Relaxed structures: CuPd(110) on PbWO4(101) (scheelite structure)

The metal film is strained to fit the substrate, and the learned potential PET-MAD placed it. DFT then relaxed the substrate's upper half and the film's two nearest planes, with the rest of the film rigid.

The substrate's slab alone (48 O, 12 Pb and 12 W atoms), relaxed in r2SCAN+rVV10:
72
Lattice="-5.0111 5.0349 0 -11.2886 -10.0697 0 0 0 28.3196" pbc="T T F"
O -11.074 -6.171 5.5
O -8.982 -1.136 5.5
O -1.878 -1.137 5.5
Pb -15.682 -5.429 5.634
Pb -8.578 -5.429 5.634
Pb -6.486 -0.395 5.634
O -13.804 -6.939 6.036
O -11.712 -1.904 6.036
O -4.608 -1.904 6.036
O -13.634 -4.142 6.412
O -6.531 -4.143 6.412
O -4.438 0.892 6.412
W -12.147 -6.912 6.676
W -10.054 -1.877 6.676
W -2.95 -1.877 6.676
O -11.57 -8.626 6.915
O -9.478 -3.591 6.915
O -7.385 1.444 6.915
O -9.138 -6.584 7.589
O -7.046 -1.549 7.589
O -4.953 3.486 7.589
W -13.569 -3.242 7.921
W -6.465 -3.242 7.921
W -4.372 1.793 7.921
O -12.035 -6.034 8.241
O -9.942 -0.999 8.241
O -2.839 -0.999 8.241
O -11.941 -3.136 8.644
O -4.838 -3.136 8.644
O -2.745 1.899 8.644
O -14.589 -4.162 9.067
O -7.486 -4.162 9.067
O -5.393 0.873 9.067
Pb -10.022 -4.692 9.182
Pb -7.93 0.343 9.182
Pb -0.826 0.343 9.182
Pb -13.491 -6.158 10.389
Pb -11.398 -1.123 10.389
Pb -4.295 -1.123 10.389
O -8.966 -6.832 10.479
O -6.874 -1.797 10.479
O -4.782 3.238 10.479
O -11.64 -7.769 10.931
O -9.548 -2.735 10.931
O -7.455 2.3 10.931
O -11.518 -4.871 11.332
O -9.426 0.164 11.332
O -2.322 0.164 11.332
W -9.999 -7.687 11.645
W -7.907 -2.653 11.645
W -5.814 2.382 11.645
O -14.437 -4.346 11.99
O -7.333 -4.346 11.99
O -5.24 0.689 11.99
O -11.968 -2.27 12.655
O -4.864 -2.27 12.655
O -2.772 2.765 12.655
W -11.388 -3.976 12.89
W -9.295 1.058 12.89
W -2.192 1.058 12.89
O -9.894 -6.746 13.133
O -7.802 -1.711 13.133
O -5.709 3.324 13.133
O -11.815 -8.983 13.52
O -9.722 -3.949 13.52
O -7.63 1.086 13.52
Pb -15.002 -5.494 13.933
Pb -7.898 -5.494 13.933
Pb -5.806 -0.459 13.933
O -12.449 -4.717 14.068
O -5.346 -4.717 14.068
O -3.253 0.318 14.068

The strained film alone (36 Cu and 36 Pd atoms), relaxed in r2SCAN+rVV10:
72
Lattice="-5.0111 5.0349 0 -11.2886 -10.0697 0 0 0 28.3196" pbc="T T F"
Pd -11.875 -7.616 16.357
Cu -9.994 -5.937 16.371
Cu -12.918 -5.378 16.371
Cu -15.843 -4.818 16.371
Pd -8.112 -4.259 16.357
Pd -11.037 -3.7 16.357
Pd -13.961 -3.14 16.357
Cu -6.231 -2.581 16.371
Cu -9.155 -2.021 16.371
Cu -12.08 -1.462 16.371
Pd -4.349 -0.902 16.357
Pd -7.274 -0.343 16.357
Pd -10.199 0.216 16.357
Cu -2.468 0.776 16.371
Cu -5.392 1.335 16.371
Cu -8.317 1.895 16.371
Pd -3.511 3.014 16.357
Pd -6.436 3.573 16.357
Cu -10.412 -7.894 18.455
Cu -13.337 -7.335 18.455
Pd -8.531 -6.216 18.471
Pd -11.455 -5.657 18.471
Pd -14.38 -5.097 18.471
Cu -6.649 -4.538 18.455
Cu -9.574 -3.978 18.455
Cu -12.499 -3.419 18.455
Pd -4.768 -2.86 18.471
Pd -7.693 -2.3 18.471
Pd -10.617 -1.741 18.471
Cu -2.886 -1.181 18.455
Cu -5.811 -0.622 18.455
Cu -8.736 -0.062 18.455
Pd -1.005 0.497 18.471
Pd -3.93 1.056 18.471
Pd -6.854 1.616 18.471
Cu -4.973 3.294 18.455
Pd -11.874 -7.614 20.588
Cu -9.992 -5.936 20.588
Cu -12.917 -5.376 20.588
Cu -15.841 -4.817 20.588
Pd -8.111 -4.257 20.588
Pd -11.035 -3.698 20.588
Pd -13.96 -3.138 20.588
Cu -6.229 -2.579 20.588
Cu -9.154 -2.02 20.588
Cu -12.079 -1.46 20.588
Pd -4.348 -0.901 20.588
Pd -7.273 -0.341 20.588
Pd -10.197 0.218 20.588
Cu -2.466 0.777 20.588
Cu -5.391 1.337 20.588
Cu -8.316 1.896 20.588
Pd -3.51 3.015 20.588
Pd -6.434 3.575 20.588
Cu -10.411 -7.894 22.685
Cu -13.336 -7.334 22.685
Pd -8.53 -6.215 22.685
Pd -11.454 -5.656 22.685
Pd -14.379 -5.096 22.685
Cu -6.648 -4.537 22.685
Cu -9.573 -3.978 22.685
Cu -12.498 -3.418 22.685
Pd -4.767 -2.859 22.685
Pd -7.692 -2.299 22.685
Pd -10.616 -1.74 22.685
Cu -2.885 -1.18 22.685
Cu -5.81 -0.621 22.685
Cu -8.735 -0.062 22.685
Pd -1.004 0.498 22.685
Pd -3.929 1.057 22.685
Pd -6.853 1.617 22.685
Cu -4.972 3.295 22.685
